Relaxed point defects in Cd2SnSiAs4 (I-4)

Each is one defect in a periodic cell, named by the atoms that it adds and removes. Nearby atoms may have rearranged, and its site needn't be the most stable one. Unless it was free, the lattice is the bulk crystal's, which may come from another functional.

Cr in place of one Cd atom (As24Cd11CrSi6Sn6, charge -4, atomic moments summing to 3.3 μB), relaxed in HSE06:
48
Lattice="3.0002 -9.0007 -5.7235 3.0002 9.0007 -5.7235 9.0007 -3.0002 5.7235" pbc="T T T"
Si 8.773 0.036 -8.681
Cd 6.044 -3.197 -8.523
Cr 5.886 3.088 -8.047
As 7.63 -1.472 -7.262
As 4.276 1.281 -7.218
As 4.36 -4.713 -7.136
Sn 6.03 -0.024 -5.802
Cd 9.014 -3.14 -5.738
Sn 5.727 -6.472 -5.587
Cd 2.985 -3.057 -5.593
Cd 14.909 -2.907 -5.584
As 7.619 1.612 -4.507
As 7.159 -4.451 -4.387
As 10.722 -1.721 -4.26
As 4.775 4.329 -4.278
As 4.654 -1.543 -4.174
As 13.364 -4.521 -4.149
As 4.111 -7.54 -3.711
Si 6.252 2.895 -3.093
Cd 8.86 -5.919 -3.001
Cd 9.085 -0.042 -2.993
Si 6.051 -2.98 -2.949
Si 11.956 -3.131 -2.842
Cd 3.114 0.145 -2.729
As 7.461 -7.847 -1.822
As 7.478 4.368 -1.663
As 4.722 -4.351 -1.592
As 7.413 -1.597 -1.567
As 10.651 1.662 -1.569
As 4.758 1.901 -1.633
As 10.562 -10.28 -1.455
As 10.551 -4.476 -1.485
As 1.386 -1.485 -1.435
Cd 6.319 -6.043 -0.322
Cd 5.913 0.079 -0.153
Sn 3.041 -3.019 -0.118
Sn 9.012 -2.97 -0.004
Cd 11.977 0.005 0.019
Sn 8.985 2.964 -0.047
Sn 9.048 -8.752 0.168
As 4.236 -1.281 1.412
As 7.632 -4.592 1.511
As 7.578 1.378 1.485
As 10.342 -1.346 1.583
As 10.612 -7.341 1.985
Cd 5.977 -2.809 2.813
Si 9.071 -5.884 2.908
Si 8.947 0.042 2.904

Cr in place of one Cd atom (As24Cd11CrSi6Sn6, charge -3, atomic moments summing to 3.8 μB), loosely relaxed in HSE06:
48
Lattice="3.0002 -9.0007 -5.7235 3.0002 9.0007 -5.7235 9.0007 -3.0002 5.7235" pbc="T T T"
Cd 6.107 0.075 -11.226
Cd 6.055 -3.116 -8.552
Si 8.906 -0.027 -8.511
Cr 5.791 3.134 -8.236
As 4.297 1.321 -7.253
As 4.363 -4.63 -7.181
As 7.667 -1.508 -7.171
Sn 6.015 -0.018 -5.823
Sn 5.629 -6.535 -5.739
Cd 8.952 -3.255 -5.67
Cd 2.981 -2.995 -5.661
Sn 12.049 0.013 -5.657
Cd 3.01 3.003 -5.7
As 7.547 1.619 -4.471
As 7.108 -4.584 -4.355
As 4.766 4.362 -4.251
As 13.373 -4.453 -4.174
As 10.638 -1.712 -4.241
As 4.653 -1.554 -4.187
As 4.306 -7.571 -3.556
Cd 8.917 -5.945 -2.997
Si 6.023 -3.033 -2.958
Cd 9.02 -0.005 -2.962
Si 6.238 2.942 -3.044
Si 11.971 -3.078 -2.853
Cd 3.102 0.145 -2.739
As 7.496 -7.732 -1.595
As 4.602 -4.336 -1.616
As 7.384 -1.628 -1.596
As 10.641 1.636 -1.562
As 4.77 1.869 -1.62
As 7.491 4.395 -1.633
As 10.555 -4.422 -1.53
As 1.393 -1.542 -1.492
As 10.709 -10.327 -1.444
Cd 6.157 -5.939 -0.239
Cd 5.936 0.051 -0.16
Sn 3.053 -2.968 -0.054
Sn 9.018 -2.94 -0.028
Sn 9.015 2.99 -0.049
As 7.63 -4.551 1.496
As 4.331 -1.288 1.502
As 7.587 1.389 1.45
As 10.345 -1.329 1.576
As 10.396 -7.386 1.672
Si 9.004 -5.922 2.86
Cd 6.057 -2.837 2.859
Si 8.974 0.104 2.877
